Relaxed surfaces of Cr2WMo2O12 (Pbcn)

Miller indices refer to the conventional cell with roughly a = 12.8 Å, b = 9.2 Å, c = 9.3 Å. A slab's termination, or an adsorbate's site, needn't be the most stable one. Unless it was free, the lattice is the bulk crystal's, which may come from another functional.

A (100) slab (8 Cr, 8 Mo, 48 O and 4 W atoms), relaxed in r2SCAN:
68
Lattice="9.2166 0 0 0 9.305 0 0 0 27.2112" pbc="T T F"
O 2.955 0.18 7.362
O 6.259 4.83 7.363
O 3.364 2.886 8.19
O 5.857 7.537 8.189
O 5.476 0.878 8.536
Mo 3.695 1.146 8.535
O 3.741 5.533 8.539
Mo 5.522 5.798 8.535
Cr 2.401 4.293 9.006
Cr 6.817 8.946 9.005
O 0.838 3.115 9.124
O 8.38 7.769 9.126
O 8.02 1.11 9.432
O 1.195 5.761 9.432
O 3.04 0.734 10.14
O 6.179 5.388 10.14
W 8.994 2.31 10.298
W 0.223 6.961 10.299
O 2.924 3.995 10.776
O 6.294 8.648 10.776
O 7.961 3.494 11.114
O 1.258 8.145 11.113
O 0.793 1.522 11.524
O 8.425 6.175 11.526
Cr 2.301 0.305 11.865
Cr 6.917 4.958 11.866
O 5.424 3.731 12.203
O 3.794 8.384 12.204
Mo 3.68 3.509 12.31
Mo 5.538 8.162 12.31
O 3.331 1.81 12.628
O 5.886 6.463 12.628
O 3.031 4.526 13.585
O 7.639 4.526 13.626
O 1.58 9.178 13.627
O 6.188 9.178 13.585
O 7.939 1.81 14.583
O 1.278 6.463 14.584
Mo 8.288 3.509 14.901
Mo 0.93 8.162 14.901
O 0.816 3.731 15.008
O 8.402 8.384 15.007
Cr 6.909 0.305 15.346
Cr 2.309 4.958 15.346
O 5.401 1.522 15.688
O 3.817 6.175 15.685
O 3.353 3.494 16.098
O 5.866 8.145 16.098
O 7.532 3.995 16.435
O 1.686 8.648 16.436
W 4.386 2.31 16.913
W 4.832 6.961 16.912
O 7.648 0.734 17.072
O 1.571 5.388 17.072
O 3.412 1.11 17.779
O 5.803 5.761 17.779
O 5.446 3.115 18.087
O 3.771 7.769 18.085
Cr 7.009 4.293 18.205
Cr 2.209 8.946 18.206
O 0.867 0.878 18.675
Mo 8.303 1.146 18.677
O 8.349 5.533 18.673
Mo 0.914 5.798 18.676
O 7.972 2.886 19.021
O 1.248 7.537 19.022
O 7.563 0.18 19.849
O 1.651 4.83 19.848
